Relaxed structures from a DFT study of an O vacancy near the interface of monoclinic HfO2(001) on amorphous SiO2

They can include metastable forms and reference structures, such as a clean host or a free molecule. Learned potentials proposed many of the starting structures, and made any amorphous part.

A periodic cell (Hf100O355Si78), relaxed in HSE06:
533
Lattice="11.5873 11.5557 0 -11.3424 11.5557 0 0 0 26.6217" pbc="T T T"
O -0.965 1.83 0.111
O 0.529 4.079 0.055
O -3.523 8.838 0.11
O 7.93 8.831 0.104
O -8.011 11.32 0.092
O 3.462 11.319 0.096
O -0.843 13.388 0.112
O 0.65 15.641 0.057
O 2.997 20.2 0.093
O 1.157 6.721 0.183
O 2.877 8.606 0.194
O 1.299 18.292 0.213
O -5.181 15.693 0.311
O 6.274 15.711 0.311
O -1.818 5.3 0.533
O 0.587 9.311 0.517
O -8.558 13.848 0.517
O 2.906 13.854 0.517
O -1.712 16.854 0.528
O 0.707 20.863 0.514
O -3.885 11.816 0.622
O 7.577 11.816 0.62
Hf -5.772 11.4 0.673
Hf 5.684 11.406 0.671
O -6.009 7.02 0.759
O 5.448 6.988 0.762
Hf 3.669 18.341 0.949
Hf 3.539 6.738 0.956
Hf -1.463 9.019 0.978
Hf -1.354 20.571 0.973
Hf 0.787 2.237 1.225
Hf -3.711 4.492 1.247
Hf 0.908 13.79 1.23
Hf -3.588 16.044 1.255
Hf -2.218 12.349 1.412
Hf 9.242 12.349 1.406
Hf -6.607 14.729 1.394
Hf 4.845 14.75 1.393
Hf 0.134 5.595 1.583
Hf -9.062 10.099 1.554
Hf 2.412 10.1 1.585
Hf 0.248 17.145 1.587
Hf -4.643 7.994 1.678
Hf 6.797 7.993 1.674
O 3.618 4.865 1.755
O -10.148 11.873 1.78
O 1.327 11.893 1.809
O -3.032 14.244 1.821
O 8.434 14.248 1.813
O 3.737 16.463 1.763
O -5.615 9.731 1.887
O 5.84 9.737 1.88
O -0.826 7.358 2.01
O -0.719 18.912 2.006
O -1.339 10.695 2.404
O 10.124 10.693 2.398
O -5.871 12.994 2.367
O 5.594 13.012 2.365
O 0.917 3.795 2.542
O -3.718 6.169 2.462
O 1.027 15.336 2.548
O -3.61 17.728 2.47
O -8.182 8.356 2.568
O -0.635 1.755 2.74
O -2.847 8.67 2.72
O 8.603 8.67 2.716
O -0.53 13.308 2.744
O 1.757 6.317 2.771
O -7.615 10.959 2.789
O 3.856 10.973 2.794
O -5.04 15.572 2.83
O 6.427 15.58 2.827
O 1.792 17.828 2.826
O -1.12 5.128 3.237
O -7.796 14.403 3.238
O 3.662 14.413 3.229
O -1.023 16.675 3.229
O 1.229 9.73 3.267
O -3.2 12.115 3.288
O 8.271 12.122 3.285
O 1.368 21.295 3.271
O -5.576 7.583 3.491
O 5.85 7.581 3.478
Hf 2.627 4.615 3.691
Hf -1.972 6.973 3.712
Hf -6.63 9.349 3.747
Hf 4.823 9.36 3.744
Hf -11.128 11.559 3.654
Hf 0.34 11.566 3.658
Hf -4.195 13.847 3.693
Hf 7.268 13.851 3.688
Hf 2.741 16.178 3.698
Hf -1.854 18.529 3.708
Hf -7.372 12.603 4.037
Hf 4.094 12.618 4.036
Hf 1.765 7.946 4.124
Hf -2.798 10.303 4.102
Hf 8.665 10.304 4.096
Hf 1.889 19.489 4.132
Hf -0.605 3.357 4.159
Hf -5.149 5.691 4.178
Hf -0.486 14.914 4.16
Hf -5.027 17.248 4.174
O -9.407 12.343 4.414
O 2.063 12.339 4.426
O -2.608 3.048 4.506
O 4.324 5.379 4.479
O -4.811 10.033 4.459
O 6.657 10.046 4.452
O -2.488 14.596 4.513
O 4.444 16.947 4.483
O -0.247 7.565 4.567
O -0.12 19.117 4.566
O 10.545 10.557 5.046
O -5.48 12.875 5.039
O 5.985 12.879 5.037
O 1.308 3.635 5.098
O -3.247 5.935 5.118
O 3.631 8.249 5.105
O -0.922 10.56 5.052
O 1.427 15.197 5.105
O -3.129 17.492 5.118
O -7.823 8.253 5.159
O -0.312 1.47 5.337
O -0.187 13.028 5.34
O 2.064 6.069 5.4
O -2.514 8.39 5.375
O -7.085 10.722 5.351
O 4.38 10.723 5.354
O -4.737 15.339 5.388
O 6.729 15.339 5.387
O 2.19 17.635 5.416
O -2.391 19.945 5.369
O 1.364 8.979 5.921
O -3.185 11.303 5.926
O 8.283 11.303 5.923
O -7.746 13.598 5.907
O 3.719 13.61 5.905
O 1.485 20.527 5.92
O -0.965 4.384 5.96
O 5.952 6.603 6.04
O -0.845 15.944 5.959
O -5.507 6.596 6.05
Hf 1.594 1.74 6.285
Hf -2.982 4.059 6.347
Hf -0.612 8.624 6.342
Hf -5.182 10.963 6.296
Hf 6.286 10.965 6.292
Hf 1.717 13.298 6.288
Hf -2.861 15.614 6.348
Hf -0.491 20.179 6.34
Hf 3.926 6.353 6.364
Hf 4.052 17.916 6.377
Hf -8.359 9.657 6.746
Hf 3.104 9.662 6.736
Hf -1.438 11.977 6.714
Hf 10.027 11.977 6.711
Hf -6.024 14.309 6.718
Hf 5.442 14.312 6.72
Hf 0.774 5.068 6.786
Hf -3.765 7.351 6.792
Hf 0.895 16.624 6.79
Hf -3.644 18.906 6.789
O -9.33 11.445 7.041
O 2.142 11.45 7.048
O 4.366 4.537 7.139
O -4.749 9.126 7.104
O 6.717 9.127 7.098
O -2.372 13.794 7.135
O 9.092 13.794 7.132
O 4.491 16.093 7.145
O -0.147 6.859 7.236
O -0.027 18.414 7.237
O -0.586 10.28 7.647
O -0.465 21.835 7.644
O 1.651 3.357 7.711
O 3.999 7.964 7.74
O -5.135 12.607 7.659
O 6.33 12.608 7.658
O 1.773 14.914 7.716
O -2.893 5.657 7.77
O -7.464 7.96 7.767
O -2.773 17.213 7.77
O 0.105 1.291 7.948
O -6.679 10.52 7.932
O 4.787 10.521 7.931
O 2.45 5.919 8.033
O -2.109 8.194 8.033
O 0.228 12.846 7.951
O -4.321 15.181 7.993
O 7.145 15.182 7.994
O 2.572 17.473 8.04
O -1.989 19.749 8.03
O 2.014 9.305 8.506
O -2.516 11.638 8.519
O 8.949 11.638 8.517
O -7.061 13.991 8.538
O 4.404 13.99 8.539
O 2.131 20.858 8.508
O -0.308 4.709 8.618
O -0.188 16.264 8.618
O -4.798 7.036 8.68
O 6.661 7.035 8.672
Hf -5.797 8.808 8.94
Hf 5.666 8.809 8.933
Hf -10.377 11.114 8.874
Hf 1.09 11.114 8.877
Hf -3.431 13.428 8.902
Hf 8.034 13.428 8.901
Hf 3.322 4.209 8.971
Hf 3.446 15.765 8.974
Hf -1.232 6.512 9.067
Hf -1.111 18.069 9.067
Hf -6.64 12.154 9.285
Hf 4.825 12.153 9.284
Hf 0.159 2.895 9.373
Hf -4.364 5.207 9.437
Hf 2.487 7.556 9.447
Hf -2.086 9.832 9.36
Hf 9.377 9.832 9.356
Hf 0.281 14.451 9.376
Hf -4.243 16.763 9.434
Hf 2.613 19.11 9.454
O -4.073 9.537 9.73
O 7.389 9.535 9.726
O -8.637 11.815 9.664
O 2.829 11.815 9.668
O -1.828 2.44 9.868
O 0.529 7.103 9.922
O -1.705 13.994 9.87
O -6.248 16.449 9.858
O 5.218 16.45 9.863
O 0.65 18.658 9.923
O -0.208 10.134 10.203
O -0.088 21.69 10.2
O 2.02 3.181 10.303
O -4.756 12.399 10.254
O 6.709 12.4 10.252
O 2.143 14.737 10.307
O -2.502 5.378 10.397
O -7.039 7.738 10.39
O 4.422 7.738 10.376
O -2.381 16.933 10.395
O 0.465 0.992 10.546
O -6.326 10.23 10.513
O 5.138 10.229 10.51
O -4.006 14.848 10.53
O 7.46 14.847 10.531
O 2.832 5.601 10.632
O 0.588 12.548 10.55
O 2.957 17.157 10.636
O -1.77 7.913 10.731
O -1.649 19.468 10.729
O 2.11 8.832 11.104
O 8.969 10.949 11.135
O -2.494 10.95 11.138
O -7.025 13.177 11.066
O 4.44 13.176 11.067
O 2.233 20.387 11.107
O -0.212 3.869 11.253
O -0.091 15.426 11.253
O -4.749 6.119 11.518
Hf -9.022 12.766 11.524
Hf 2.444 12.766 11.527
O -4.629 17.677 11.512
Hf -2.248 3.625 11.586
Hf 4.709 5.923 11.621
Hf -4.402 10.457 11.604
Hf 7.061 10.456 11.601
Hf -2.127 15.181 11.585
Hf 4.833 17.479 11.627
Hf 0.115 8.248 11.711
Hf 0.237 19.802 11.71
Hf -0.709 11.531 11.834
Hf 10.755 11.53 11.829
Hf -5.214 13.755 11.793
Hf 6.251 13.755 11.793
Hf -7.612 9.465 11.898
Hf 3.851 9.466 11.893
Hf 1.553 4.592 12.029
Hf 1.676 16.147 12.031
O -8.445 11.139 12.34
O 3.019 11.138 12.343
Hf -3.053 7.03 12.388
O -3.94 8.758 12.377
O 7.523 8.757 12.374
Hf -2.932 18.585 12.385
O -6.333 15.413 12.487
O 5.132 15.412 12.488
O 1.463 6.869 12.572
O 1.584 18.424 12.573
O -0.45 9.834 12.711
O -0.328 21.389 12.707
O 2.542 2.89 12.844
O -1.709 13.203 12.797
O 9.756 13.203 12.794
O 2.664 14.446 12.847
O -4.14 12.227 12.878
O 7.325 12.226 12.875
O -7.461 7.706 12.996
O 4.007 7.703 12.986
O -3.729 14.625 13.038
O 7.736 14.624 13.039
O -2.116 4.939 13.089
O -6.01 10.508 13.085
O 5.454 10.508 13.083
O -1.996 16.498 13.084
O -0.98 7.065 13.176
O -10.654 12.205 13.152
O 0.808 12.204 13.158
O -0.859 18.621 13.175
O 3.288 5.386 13.267
O 3.409 16.943 13.27
Si -7.346 14.665 13.54
Si 4.12 14.664 13.542
Si 2.72 6.879 13.584
O -6.563 13.158 13.596
O 4.901 13.156 13.599
Si -3.097 13.259 13.644
Si 8.369 13.258 13.642
Si 2.838 18.435 13.588
O 0.472 4.775 13.651
O 0.592 16.33 13.651
Si -0.878 5.577 13.938
Si -0.759 17.132 13.935
Si -6.311 11.611 14.232
Si 5.154 11.608 14.232
O 1.603 9.818 14.269
O 1.722 21.374 14.267
O -3.39 6.925 14.368
O -3.268 18.482 14.365
Si -10.643 11.276 14.465
Si 0.822 11.274 14.471
O 2.314 7.403 15.061
O -0.679 11.005 15.073
O 10.782 11.012 15.059
O -7.546 11.059 15.071
O 3.922 11.055 15.075
O -7.448 15.07 15.055
O 4.022 15.076 15.054
O 2.426 18.959 15.064
O -3.149 13.237 15.266
O 8.32 13.234 15.264
O -5.21 11.809 15.384
O 6.258 11.806 15.381
O -1.049 5.375 15.539
Si 1.62 8.792 15.535
O -0.937 16.924 15.534
Si 1.737 20.351 15.536
O -2.494 9.093 15.576
O 8.967 9.099 15.566
O -9.836 11.956 15.717
O 1.632 11.956 15.719
Si -3.236 7.648 15.78
Si -3.112 19.208 15.776
O 0.077 8.629 15.955
Si -1.104 9.754 16.022
O 0.194 20.198 15.962
Si -0.988 21.321 16.014
Si -4.455 12.943 16.233
Si 7.013 12.941 16.23
Si -8.569 11.124 16.3
Si 2.898 11.122 16.303
O -4.693 7.848 16.425
O 6.774 7.847 16.424
O -5.346 14.296 16.439
O 6.124 14.294 16.435
Si -6.74 15.138 16.49
Si 4.731 15.137 16.489
O -9.006 9.594 16.676
O 2.459 9.592 16.678
O 4.766 5.158 16.781
O 4.899 16.711 16.786
O -2.44 6.866 16.986
O -2.308 18.433 16.981
Si -1.207 5.832 17.078
Si -1.084 17.388 17.072
O -1.21 10.289 17.526
O 10.238 10.318 17.51
O -7.814 14.521 17.514
O 3.655 14.518 17.508
O 0.148 6.557 17.582
O -7.937 11.876 17.566
O 3.529 11.874 17.571
O 0.282 18.1 17.564
O -6.887 7.706 17.664
O 4.577 7.708 17.657
O -4.135 12.331 17.692
O 7.331 12.33 17.69
Si -5.377 8.312 17.793
Si 6.087 8.312 17.79
Si 4.197 6.152 17.931
O -5.138 9.897 17.878
O 6.326 9.897 17.876
Si 4.327 17.703 17.937
O 2.619 6.004 18.129
O 2.749 17.546 18.131
O -1.44 4.663 18.22
O -1.322 16.223 18.217
Si -8.266 13.245 18.373
Si 3.201 13.246 18.372
O 1.504 1.71 18.703
Si -4.424 11.083 18.714
Si 7.038 11.083 18.712
O 1.628 13.271 18.701
Si 1.199 6.367 18.784
Si 1.325 17.915 18.774
Si -1.391 10.579 19.087
Si 10.068 10.586 19.076
O -4.807 7.692 19.192
O 6.653 7.692 19.189
O 4.971 5.662 19.259
O 5.101 17.217 19.266
O -2.988 10.695 19.373
O 8.472 10.695 19.373
O -0.592 11.929 19.444
O 10.868 11.93 19.448
O 1.321 7.713 19.647
O 1.446 19.268 19.627
Si -0.749 4.372 19.691
O 0.658 5.174 19.728
O -7.363 13.28 19.693
O 4.104 13.287 19.692
Si -0.631 15.929 19.686
O 0.776 16.731 19.724
Si 0.391 1.464 19.855
O -5.506 11.391 19.87
O 5.956 11.393 19.866
Si 0.514 13.023 19.852
O -0.592 20.942 19.928
O -0.44 2.829 20.004
O -0.712 9.393 19.962
O -0.322 14.385 19.998
Si -5.32 6.433 20.062
Si 6.138 6.431 20.056
O -4.082 5.452 20.329
O -3.969 17.003 20.322
Si 0.736 8.916 20.522
O -9.641 10.117 20.456
O 1.83 10.12 20.468
Si 0.852 20.469 20.498
Si -6.518 12.339 20.686
Si 4.95 12.347 20.683
O -1.67 4.858 20.93
O -1.554 16.414 20.925
O -10.151 12.547 21.204
O 1.315 12.555 21.201
O -5.996 6.827 21.49
O 5.46 6.825 21.484
O -5.509 13.271 21.518
O 5.965 13.276 21.511
Si -3.135 5.009 21.558
Si -9.261 11.228 21.585
Si 2.209 11.241 21.589
O -7.657 11.538 21.551
O 3.812 11.55 21.553
Si -3.019 16.565 21.551
O -6.119 15.753 21.989
O 5.351 15.755 21.99
O 0.582 8.478 22.078
O -3.596 15.147 22.148
O 0.677 20.028 22.051
O 7.874 15.147 22.153
Si -5.097 14.557 22.375
Si 6.372 14.559 22.377
Si 5.031 5.701 22.566
Si 5.159 17.258 22.57
O -3.165 6.184 22.697
O -3.052 17.744 22.685
O -9.741 10.598 23.021
O 1.735 10.619 23.03
O 3.539 5.824 23.108
O 3.666 17.384 23.107
Si 0.782 9.339 23.431
Si 0.874 20.881 23.408
O -5.462 5.835 23.858
O -5.287 14.032 23.904
O 6.176 14.029 23.903
O -5.344 17.394 23.853
O -0.561 21.365 23.947
Si -4.067 6.6 23.995
O -0.657 9.804 23.976
Si -3.95 18.162 23.984
O 7.115 8.168 24.246
O -4.34 8.162 24.255
O -1.198 12.246 24.338
O 10.259 12.249 24.336
O -0.23 2.977 24.423
O 1.705 4.668 24.363
O -0.096 14.53 24.425
O 1.825 16.237 24.362
O -3.164 10.395 24.491
O 8.285 10.403 24.491
Si 3.213 5.169 24.56
O 1.396 8.44 24.626
O -7.815 12.987 24.591
O 3.65 12.983 24.594
Si 3.336 16.729 24.559
O 1.457 19.959 24.599
O -0.757 5.492 24.761
Si -1.642 10.756 24.808
Si 9.81 10.758 24.799
O -0.639 17.043 24.762
Si -6.538 13.985 24.902
Si 4.924 13.985 24.901
O -7.204 15.444 24.936
O 4.256 15.442 24.926
Si 0.329 4.351 25.069
Si 0.453 15.908 25.07
Si -0.369 1.605 25.213
Si -0.241 13.159 25.217
O -3.317 6.019 25.313
Si -4.178 9.408 25.292
Si 7.276 9.41 25.289
O -3.198 17.583 25.299
O 3.436 6.22 25.708
O -5.507 10.198 25.707
O 5.948 10.199 25.708
O -10.21 12.628 25.68
O 1.256 12.623 25.691
O 3.568 17.77 25.712
Si -1.776 6.21 25.782
Si -1.662 17.763 25.777
O -1.326 7.717 26.012
Si -8.575 12.647 25.984
Si 2.892 12.645 25.99
O -1.203 19.268 26.011
Si 1.386 8.216 26.221
Si 1.498 19.771 26.197
O -1.491 10.762 26.426
O 9.97 10.755 26.416
O -6.133 13.375 26.368
O 5.331 13.387 26.371
